Relaxed structures from a DFT study of one Pd atom on free-standing pristine monolayer 1H-MoS2, at 6% biaxial tension

They can include metastable forms and reference structures, such as a clean host or a free molecule. Learned potentials proposed many of the starting structures, and made any amorphous part.

A slab (Mo27PdS54), relaxed in r2SCAN+rVV10:
82
Lattice="15.1323 8.7367 0 -15.1323 8.7367 0 0 0 17" pbc="T T F"
S 1.685 0.974 6.391
S -6.728 3.883 6.377
S -3.367 3.884 6.381
S 0.002 3.883 6.381
S 3.363 3.883 6.378
S 6.726 3.884 6.377
S -11.769 6.798 6.381
S -8.407 6.795 6.373
S -5.045 6.797 6.373
S -1.683 6.793 6.376
S 1.68 6.796 6.373
S 5.042 6.794 6.373
S 8.404 6.797 6.381
S 11.785 6.805 6.435
S -10.088 9.709 6.378
S -6.727 9.707 6.374
S -3.363 9.706 6.378
S -0.002 9.706 6.378
S 3.362 9.706 6.373
S 6.724 9.708 6.377
S 10.082 9.71 6.391
S 13.45 9.689 6.435
S -5.044 12.617 6.382
S -1.683 12.614 6.391
S 1.679 12.616 6.381
S 5.041 12.621 6.375
S -0.017 15.541 6.434
Mo 3.369 1.945 7.886
Mo -3.382 1.961 7.896
Mo 0.017 1.96 7.897
Mo -8.409 4.855 7.876
Mo -5.048 4.86 7.878
Mo -1.683 4.857 7.882
Mo 1.683 4.859 7.879
Mo 5.043 4.855 7.877
Mo 8.403 4.852 7.882
Mo -13.427 7.772 7.896
Mo -10.083 7.765 7.878
Mo -6.727 7.766 7.874
Mo -3.365 7.765 7.877
Mo 0 7.764 7.877
Mo 3.362 7.765 7.874
Mo 6.718 7.765 7.879
Mo 10.062 7.773 7.896
Mo 13.45 7.766 7.944
Mo -8.406 10.678 7.877
Mo -5.049 10.673 7.879
Mo -1.682 10.67 7.886
Mo 1.684 10.673 7.878
Mo 5.041 10.678 7.876
Mo 8.398 10.682 7.885
Mo -3.37 13.565 7.897
Mo 0.006 13.565 7.896
Mo 3.364 13.589 7.881
S 1.695 0.979 9.392
S -1.684 1.068 9.449
S -6.731 3.89 9.38
S -3.372 3.903 9.388
S 0.006 3.903 9.388
S 3.366 3.889 9.381
S 6.722 3.882 9.379
S 11.685 6.748 9.449
S -11.749 6.792 9.387
S -8.403 6.795 9.378
S -5.048 6.799 9.378
S -1.683 6.797 9.379
S 1.683 6.799 9.378
S 5.038 6.795 9.378
S 8.385 6.792 9.388
S -10.081 9.708 9.381
S -6.729 9.703 9.378
S -3.367 9.7 9.381
S 0.003 9.7 9.381
S 3.364 9.703 9.377
S 6.716 9.708 9.38
S 10.072 9.716 9.392
S -5.058 12.603 9.389
S -1.682 12.602 9.393
S 1.694 12.603 9.388
S 5.045 12.618 9.378
S 0.082 15.484 9.448
Pd 13.45 7.768 10.627

A slab (Mo27PdS54), relaxed in r2SCAN+rVV10:
82
Lattice="15.1323 8.7367 0 -15.1323 8.7367 0 0 0 17" pbc="T T F"
S -3.366 3.892 5.941
S 0.002 3.892 5.94
S 3.364 3.881 5.948
S 8.405 6.792 5.95
S -13.44 9.701 5.939
S -10.084 9.703 5.949
S 10.077 9.703 5.941
S 13.451 9.705 5.94
S -3.371 15.521 5.94
S 0.009 15.52 5.94
S -8.406 6.792 5.953
S -5.044 6.797 5.953
S -1.682 6.796 5.953
S 1.681 6.797 5.951
S 5.043 6.793 5.951
S -6.724 9.704 5.953
S -3.362 9.705 5.955
S 0 9.706 5.955
S 3.362 9.705 5.954
S 6.722 9.704 5.951
S -8.407 12.617 5.95
S -5.046 12.614 5.951
S -1.681 12.615 5.953
S 1.685 12.614 5.953
S 5.044 12.617 5.954
S 8.405 12.618 5.952
S 3.365 15.527 5.952
Mo 0.01 1.945 7.427
Mo -1.681 4.851 7.45
Mo 1.681 4.854 7.449
Mo 10.089 7.764 7.449
Mo -11.766 10.674 7.448
Mo 11.759 10.682 7.429
Mo -1.681 16.488 7.426
Mo 1.681 16.5 7.449
Mo -5.044 4.855 7.452
Mo 5.044 4.851 7.451
Mo -10.087 7.763 7.453
Mo -6.725 7.764 7.455
Mo -3.363 7.764 7.456
Mo 0 7.764 7.455
Mo 3.363 7.764 7.454
Mo 6.725 7.763 7.452
Mo -8.406 10.676 7.452
Mo -5.044 10.676 7.455
Mo -1.681 10.676 7.456
Mo 1.682 10.675 7.457
Mo 5.044 10.675 7.455
Mo 8.404 10.674 7.451
Mo -6.726 13.587 7.452
Mo -3.366 13.586 7.451
Mo 0.004 13.586 7.452
Mo 3.364 13.587 7.455
Mo 6.725 13.588 7.455
S 1.675 0.973 8.944
S -3.363 3.872 8.946
S 0.001 3.872 8.945
S 3.361 3.879 8.949
S 10.095 9.709 8.946
S 13.452 9.704 8.931
S -3.355 15.534 8.945
S -0.007 15.534 8.945
S 6.725 3.881 8.953
S -11.772 6.795 8.953
S -8.407 6.793 8.956
S -5.044 6.793 8.956
S -1.681 6.789 8.955
S 1.682 6.792 8.954
S 5.044 6.791 8.954
S 8.409 6.794 8.952
S -10.088 9.705 8.952
S -6.726 9.706 8.956
S -3.363 9.706 8.957
S 0 9.705 8.958
S 3.363 9.704 8.957
S 6.726 9.703 8.955
S -5.045 12.618 8.954
S -1.682 12.62 8.954
S 1.682 12.618 8.956
S 5.045 12.617 8.957
S 8.409 12.616 8.953
Pd 13.455 9.673 11.061

A slab (Mo27PdS54), relaxed in r2SCAN+rVV10:
82
Lattice="15.1323 8.7367 0 -15.1323 8.7367 0 0 0 17" pbc="T T F"
S -3.308 4.074 6.936
S 8.1 6.615 6.927
S -1.636 1.145 6.999
S 3.346 3.893 6.999
S 0.056 4.022 6.977
S -11.553 6.715 6.962
S -8.3 6.729 6.986
S 11.391 6.684 6.98
S -5.003 6.821 6.994
S 4.951 6.768 6.99
S -1.646 6.89 6.991
S 1.677 6.865 6.986
S -10.059 9.64 7.001
S -13.351 9.741 7.017
S -6.733 9.656 6.99
S -3.355 9.734 7
S 3.407 9.704 6.991
S 6.758 9.676 6.999
S 0.022 9.767 7.002
S -8.509 12.514 6.988
S -5.157 12.533 6.998
S 1.801 12.573 6.982
S 5.143 12.571 6.996
S 8.482 12.559 7.001
S -1.691 12.668 7.023
S 0.294 15.459 7.05
S 10.212 9.601 7.05
Mo 0.122 2.162 8.5
Mo -3.296 2.292 8.5
Mo -8.309 4.802 8.5
Mo 4.99 4.823 8.5
Mo -4.992 4.891 8.5
Mo 1.692 4.945 8.5
Mo -1.637 4.972 8.5
Mo 9.628 7.475 8.5
Mo -13.102 7.706 8.5
Mo -9.956 7.682 8.5
Mo -6.682 7.739 8.5
Mo 6.607 7.706 8.5
Mo -3.334 7.81 8.5
Mo 0.021 7.84 8.5
Mo 3.339 7.783 8.5
Mo 11.956 8.458 8.499
Mo -8.422 10.603 8.5
Mo -5.087 10.63 8.5
Mo 5.098 10.645 8.5
Mo 8.448 10.625 8.5
Mo -11.718 10.68 8.5
Mo -1.677 10.715 8.5
Mo 1.753 10.673 8.5
Mo -6.89 13.477 8.5
Mo -3.517 13.501 8.5
Mo 0.148 13.471 8.5
Mo 3.491 13.544 8.5
Pd -0.65 16.963 8.5
S 10.212 9.601 9.949
S 0.294 15.459 9.95
S -1.636 1.145 10.001
S 3.345 3.893 10.001
S 0.056 4.023 10.023
S -11.553 6.715 10.037
S -8.3 6.729 10.013
S 11.392 6.684 10.019
S -5.003 6.821 10.005
S 4.951 6.768 10.01
S -1.646 6.89 10.008
S 1.677 6.865 10.014
S -10.059 9.64 9.999
S -13.351 9.74 9.982
S -6.733 9.656 10.01
S -3.355 9.734 10
S 3.407 9.705 10.009
S 6.758 9.676 10
S 0.022 9.767 9.998
S -8.509 12.514 10.012
S -5.157 12.533 10.002
S 1.801 12.573 10.017
S 5.143 12.571 10.003
S 8.482 12.56 9.999
S -1.691 12.668 9.976
S -3.308 4.074 10.064
S 8.101 6.615 10.073

A slab (Mo27PdS54), relaxed in r2SCAN+rVV10:
82
Lattice="15.1323 8.7367 0 -15.1323 8.7367 0 0 0 17" pbc="T T F"
S -3.388 3.89 6.512
S 3.351 3.89 6.513
S 6.721 3.881 6.505
S -8.439 6.792 6.515
S -5.069 6.791 6.501
S -1.699 6.77 6.515
S 1.662 6.77 6.515
S 5.032 6.791 6.501
S 8.402 6.791 6.514
S -10.088 9.694 6.512
S -6.735 9.7 6.501
S -3.383 9.688 6.501
S -0.018 9.681 6.505
S 3.346 9.688 6.501
S 6.698 9.699 6.501
S 10.051 9.694 6.511
S -5.05 12.617 6.515
S -1.711 12.595 6.512
S 1.675 12.595 6.512
S 5.013 12.617 6.514
S 8.374 12.618 6.504
S 1.649 0.952 6.618
S -0.018 3.833 6.57
S 11.785 6.804 6.57
S 13.446 9.689 6.617
S -0.019 15.537 6.618
S 3.31 15.541 6.57
Mo 3.397 1.961 8.008
Mo -1.708 4.848 8.035
Mo 1.671 4.848 8.035
Mo 8.396 4.847 8.012
Mo -5.077 4.858 8.006
Mo 5.04 4.858 8.007
Mo -0.018 7.747 8.012
Mo -10.098 7.76 8.035
Mo -6.744 7.761 8.007
Mo -3.385 7.753 8.007
Mo 3.348 7.752 8.007
Mo 6.707 7.76 8.006
Mo 10.061 7.76 8.034
Mo -1.705 10.648 8.007
Mo 1.668 10.648 8.007
Mo -8.405 10.673 8.007
Mo -5.058 10.666 8.007
Mo 5.021 10.666 8.006
Mo 8.368 10.673 8.006
Mo 11.699 10.698 8.007
Mo -0.018 13.52 8.007
Mo -3.382 13.57 8.035
Mo 3.345 13.57 8.035
Mo 6.7 13.584 8.011
Mo -0.018 1.957 8.133
Mo 13.41 7.743 8.133
Mo 1.685 16.479 8.133
S -3.417 3.899 9.517
S 3.38 3.899 9.517
S 6.719 3.879 9.509
S -8.414 6.785 9.519
S -5.07 6.793 9.509
S -1.706 6.794 9.519
S 1.669 6.794 9.519
S 5.033 6.793 9.509
S 8.378 6.785 9.519
S -10.066 9.715 9.518
S -6.733 9.699 9.509
S -3.384 9.686 9.509
S -0.018 9.684 9.509
S 3.348 9.686 9.508
S 6.696 9.699 9.508
S 10.029 9.715 9.516
S -5.067 12.6 9.519
S -1.705 12.565 9.517
S 1.668 12.565 9.517
S 5.031 12.599 9.519
S 8.377 12.616 9.508
S 1.812 1.046 9.624
S -0.018 3.916 9.571
S 11.713 6.763 9.571
S 13.283 9.783 9.623
S -0.018 15.349 9.624
S 3.382 15.5 9.571
Pd 15.114 8.727 10.499
